Relaxed structures: Fm-3m SnTe(100) on P-3m1 SnS2(0001)

3 cells of SnTe(100) on 5 of SnS2(0001), with [001] along [1-100]; the film is strained by +0.1% and −3.6% in the plane and +0.3% along its normal. The learned potential PET-MAD placed the film on the substrate, for up to three pairs of terminations. DFT then relaxed up to 6 Å on each side of the interface, with the rest of the substrate held and the rest of the film rigid, and the same atoms of each slab alone.

The interface (40 S, 41 Sn and 21 Te atoms), relaxed in r2SCAN+rVV10:
102
Lattice="0 6.3461 0 -9.1599 -3.1731 0 0 0 56" pbc="T T F"
S -7.326 -2.113 6.609
S -9.158 1.06 6.609
S -5.494 1.06 6.609
S -1.83 1.06 6.609
S -3.662 4.234 6.609
Sn -9.158 -3.17 8.073
Sn -7.326 0.003 8.073
Sn -3.662 0.003 8.073
Sn -5.494 3.176 8.073
Sn -1.83 3.176 8.073
S -5.496 -1.055 9.537
S -7.328 2.118 9.537
S -3.664 2.118 9.537
S 0 2.118 9.537
S -1.832 5.291 9.537
S -7.328 -2.115 12.534
S -5.496 1.058 12.534
S -1.832 1.058 12.534
S -3.664 4.231 12.534
S 0 4.231 12.534
Sn -7.328 0 13.997
Sn -3.664 0 13.997
Sn 0 0 13.997
Sn -5.496 3.173 13.997
Sn -1.832 3.173 13.997
S -5.496 -1.058 15.461
S -7.328 2.115 15.461
S -3.664 2.115 15.461
S 0 2.115 15.461
S -1.832 5.288 15.461
S -7.328 -2.115 18.462
S -5.496 1.058 18.462
S -1.832 1.058 18.462
S -3.664 4.231 18.462
S 0 4.231 18.462
Sn -7.328 0 19.925
Sn -3.664 0 19.925
Sn 0 0 19.925
Sn -5.496 3.173 19.925
Sn -1.832 3.173 19.925
S -5.496 -1.058 21.389
S -7.328 2.115 21.389
S -3.664 2.115 21.389
S 0 2.115 21.389
S -1.832 5.288 21.389
S -7.324 -2.071 24.35
S -5.488 1.1 24.366
S -1.831 1.08 24.377
S -3.665 4.258 24.379
S -0.001 4.263 24.364
Sn -9.151 -3.137 25.816
Sn -7.329 0.034 25.81
Sn -3.677 0.028 25.831
Sn -5.505 3.211 25.825
Sn -1.827 3.197 25.824
S -9.149 -1.023 27.31
S -5.526 -1.011 27.314
S -3.671 2.122 27.324
S -7.334 2.17 27.299
S -1.834 5.282 27.322
Sn -7.482 -2.252 30.388
Sn -4.43 0.961 30.365
Sn -1.378 4.148 30.367
Te -7.491 0.757 30.483
Te -1.391 0.808 30.465
Te -4.426 3.967 30.47
Sn -7.485 0.792 33.437
Sn -1.381 0.812 33.429
Sn -4.426 3.982 33.431
Te -7.485 -2.424 33.477
Te -4.432 0.766 33.486
Te -1.381 3.946 33.491
Sn -7.484 -2.402 36.71
Te -7.484 0.771 36.71
Sn -4.43 0.771 36.71
Te -1.377 0.771 36.71
Te -4.43 3.944 36.71
Sn -1.377 3.944 36.71
Te -7.484 -2.402 39.889
Sn -7.484 0.771 39.889
Te -4.43 0.771 39.889
Sn -1.377 0.771 39.889
Sn -4.43 3.944 39.889
Te -1.377 3.944 39.889
Sn -7.484 -2.402 43.068
Te -7.484 0.771 43.068
Sn -4.43 0.771 43.068
Te -1.377 0.771 43.068
Te -4.43 3.944 43.068
Sn -1.377 3.944 43.068
Te -7.489 -2.412 46.289
Te -4.435 0.761 46.289
Te -1.382 3.934 46.289
Sn -7.491 0.772 46.355
Sn -1.384 0.772 46.355
Sn -4.438 3.946 46.355
Sn -7.485 -2.4 49.285
Sn -4.432 0.773 49.285
Sn -1.379 3.946 49.285
Te -7.483 0.757 49.413
Te -1.376 0.757 49.413
Te -4.429 3.93 49.413

The strained slab of Fm-3m SnTe(100) alone (21 Sn and 21 Te atoms), relaxed in r2SCAN+rVV10:
42
Lattice="0 6.3461 0 -9.1599 -3.1731 0 0 0 33.6" pbc="T T F"
Te -7.49 0.772 7.282
Te -1.376 0.772 7.282
Te -4.429 3.943 7.286
Sn -7.485 -2.266 7.401
Sn -4.439 0.906 7.408
Sn -1.384 4.081 7.398
Sn -7.486 0.824 10.34
Sn -1.383 0.824 10.343
Sn -4.436 3.996 10.343
Te -7.487 -2.378 10.398
Te -4.431 0.794 10.397
Te -1.376 3.968 10.391
Sn -7.484 -2.34 13.616
Te -7.484 0.833 13.616
Sn -4.43 0.833 13.616
Te -1.377 0.833 13.616
Te -4.43 4.006 13.616
Sn -1.377 4.006 13.616
Te -7.484 -2.34 16.795
Sn -7.484 0.833 16.795
Te -4.43 0.833 16.795
Sn -1.377 0.833 16.795
Sn -4.43 4.006 16.795
Te -1.377 4.006 16.795
Sn -7.484 -2.34 19.974
Te -7.484 0.833 19.974
Sn -4.43 0.833 19.974
Te -1.377 0.833 19.974
Te -4.43 4.006 19.974
Sn -1.377 4.006 19.974
Te -7.489 -2.35 23.195
Te -4.435 0.823 23.195
Te -1.382 3.996 23.195
Sn -7.491 0.835 23.26
Sn -1.384 0.835 23.26
Sn -4.438 4.008 23.26
Sn -7.485 -2.338 26.191
Sn -4.432 0.835 26.191
Sn -1.379 4.008 26.191
Te -7.483 0.819 26.319
Te -1.376 0.819 26.319
Te -4.429 3.992 26.319
